Relaxed surfaces of Sr2TaTiO6 (Fm-3m)

Miller indices refer to the conventional cell with roughly a = 8.0 Å. A slab's termination, or an adsorbate's site, needn't be the most stable one. Unless it was free, the lattice is the bulk crystal's, which may come from another functional.

A (100) slab (18 O, 6 Sr, 3 Ta and 3 Ti atoms), relaxed in r2SCAN with the first 10 atoms held:
30
Lattice="5.6209 0 0 0 5.6209 0 0 0 25.34" pbc="T T F"
O 0 0 11.682
Sr 2.81 0 11.678
Sr 0 2.81 11.678
O 2.81 2.81 11.675
Ti 0 0 13.665
O 1.403 1.403 13.665
O 4.218 1.403 13.665
Ta 2.81 2.81 13.665
O 1.403 4.218 13.665
O 4.218 4.218 13.665
O 0 0 7.706
O 2.81 2.81 7.729
Sr 2.81 0 7.886
Sr 0 2.81 7.886
Ti 2.81 2.81 9.626
Ta 0 0 9.679
O 1.406 1.406 9.687
O 4.214 1.406 9.687
O 1.406 4.214 9.687
O 4.214 4.214 9.687
O 0 0 15.66
O 2.81 2.81 15.667
Sr 2.81 0 15.757
Sr 0 2.81 15.757
Ta 0 0 17.541
Ti 2.81 2.81 17.546
O 1.401 1.401 17.604
O 4.22 1.401 17.604
O 1.401 4.22 17.604
O 4.22 4.22 17.604

A (110) slab (24 O, 8 Sr, 4 Ta and 4 Ti atoms), relaxed in r2SCAN:
40
Lattice="5.6209 0 0 0 7.9491 0 0 0 26.6468" pbc="T T F"
O 1.648 0 8.103
O 1.63 3.975 8.143
Sr 2.837 2.001 9.09
O 5.496 1.976 9.135
Sr 2.837 5.949 9.09
O 5.496 5.973 9.135
Ta 0.151 0 9.192
Ti 0.2 3.975 9.173
O 3.983 0 10.278
O 3.969 3.975 10.275
O 1.133 0 10.802
O 1.157 3.975 10.787
Ti 2.838 0 11.908
O 2.813 1.981 11.905
Ta 2.831 3.975 11.915
O 2.813 5.968 11.905
Sr 5.602 1.998 11.965
Sr 5.602 5.951 11.965
O 4.404 0 13.149
O 4.402 3.975 13.138
O 1.591 0 13.509
O 1.594 3.975 13.498
Ta 0.021 0 14.731
O 0.003 1.993 14.742
Sr 2.792 1.977 14.681
Ti 0.027 3.975 14.738
O 0.003 5.956 14.742
Sr 2.792 5.972 14.681
O 3.944 3.975 15.845
O 3.967 0 15.86
O 1.158 0 16.372
O 1.173 3.975 16.369
Ti 3.01 0 17.474
O 2.685 1.998 17.511
Ta 2.961 3.975 17.455
O 2.685 5.951 17.511
Sr 0.026 1.974 17.556
Sr 0.026 5.975 17.556
O 4.441 0 18.504
O 4.458 3.975 18.544

A (111) slab (36 O, 12 Sr, 6 Ta and 6 Ti atoms), relaxed in r2SCAN:
60
Lattice="5.6209 0 0 0 9.7356 0 0 0 29.1683" pbc="T T F"
O 3.556 3.678 8.236
Ti 5.355 3.441 8.302
Sr 0.069 6.899 8.635
O 1.084 4.628 8.711
Sr 2.757 1.35 8.895
O 4.26 9.172 8.851
O 3.311 6.426 8.993
O 1.412 8.969 8.963
O 0.159 1.834 9.065
Ta 2.857 4.827 9.795
Ta 0.008 9.716 9.97
O 2.728 3.095 10.914
Sr 2.854 8.035 10.934
O 5.533 8.006 11.008
O 1.535 5.653 11.149
O 1.453 0.684 11.295
O 4.279 0.792 11.272
Sr 0.072 3.263 11.326
O 4.278 5.414 11.251
Ti 0.017 6.444 12.208
Ti 2.837 1.606 12.269
Sr 2.846 4.899 13.347
O 1.424 7.416 13.335
O 1.464 2.526 13.374
O 4.246 2.565 13.354
O 4.25 7.359 13.352
Sr 0.033 9.683 13.418
O 0.098 4.954 13.533
O 2.869 0.113 13.587
Ta 0.044 3.244 14.561
Ta 2.839 8.111 14.561
O 2.869 6.374 15.534
O 0.098 1.533 15.589
O 1.464 3.961 15.748
Sr 0.033 6.539 15.704
Sr 2.846 1.588 15.775
O 4.246 3.922 15.767
O 1.424 8.807 15.786
O 4.25 8.864 15.77
Ti 0.017 0.043 16.913
Ti 2.837 4.881 16.852
Sr 0.072 3.224 17.796
O 1.453 5.803 17.826
O 4.278 1.073 17.87
O 4.279 5.695 17.85
O 1.535 0.834 17.972
O 5.533 8.217 18.114
O 2.728 3.392 18.207
Sr 2.854 8.188 18.188
Ta 0.008 6.507 19.152
Ta 2.857 1.66 19.327
O 3.311 0.061 20.129
O 0.159 4.654 20.057
Sr 2.757 5.137 20.227
O 1.412 7.254 20.159
O 4.26 7.051 20.271
O 1.084 1.859 20.41
Sr 0.069 9.324 20.487
Ti 5.355 3.046 20.82
O 3.556 2.809 20.885

A (210) slab (36 O, 12 Sr, 6 Ta and 6 Ti atoms), relaxed in r2SCAN with the first 24 atoms held:
60
Lattice="7.9491 0 0 -3.9746 8.8874 0 0 0 26.068" pbc="T T F"
O 0 3.558 11.258
O 3.975 3.552 11.255
Sr -1.987 7.999 11.257
Sr 1.987 7.999 11.257
O 0 0.887 12.148
O 3.975 0.89 12.142
O -1.984 5.332 12.145
Ti 0 5.332 12.145
O 1.984 5.332 12.145
Ta 3.975 5.332 12.145
Sr 1.987 2.666 13.034
Sr 5.962 2.666 13.034
O 0 7.107 13.032
O 3.975 7.113 13.036
Ti 0 0 13.923
O 1.984 0 13.923
Ta 3.975 0 13.923
O 5.965 0 13.923
O 0 4.445 13.92
O 3.975 4.442 13.926
O 0 1.774 14.81
O 3.975 1.781 14.813
Sr -1.987 6.221 14.811
Sr 1.987 6.221 14.811
O 0.161 5.375 7.835
Sr 5.904 1.051 8.007
O 2.04 7.277 8.505
O -1.999 6.977 8.622
O -0.243 2.645 8.655
O 4.211 2.813 8.68
Ta 0.027 7 8.674
Ti 4.043 7.228 8.754
Sr 1.965 4.144 9.085
O 4.014 0.051 9.326
Sr -1.908 4.389 9.449
O 0.019 0.002 9.481
Ti 3.972 1.844 10.274
O 3.922 6.121 10.259
Ta 0.037 1.817 10.355
O 1.998 1.854 10.374
O 0.025 6.353 10.432
O 5.963 1.677 10.467
O 1.986 3.655 15.601
O 3.95 7.867 15.636
Ta -0.037 3.516 15.713
O 5.952 3.478 15.694
Ti 3.977 3.488 15.794
O 0.052 8.099 15.809
Sr 1.908 0.943 16.619
O -0.019 5.331 16.587
O 3.935 5.282 16.742
Sr 5.984 1.189 16.983
Ti -0.068 6.992 17.314
O 3.738 2.52 17.388
O 0.243 2.687 17.413
O -1.975 7.243 17.446
Ta 3.947 7.22 17.394
O 1.934 6.943 17.563
Sr 2.045 4.281 18.061
O 3.814 8.845 18.233
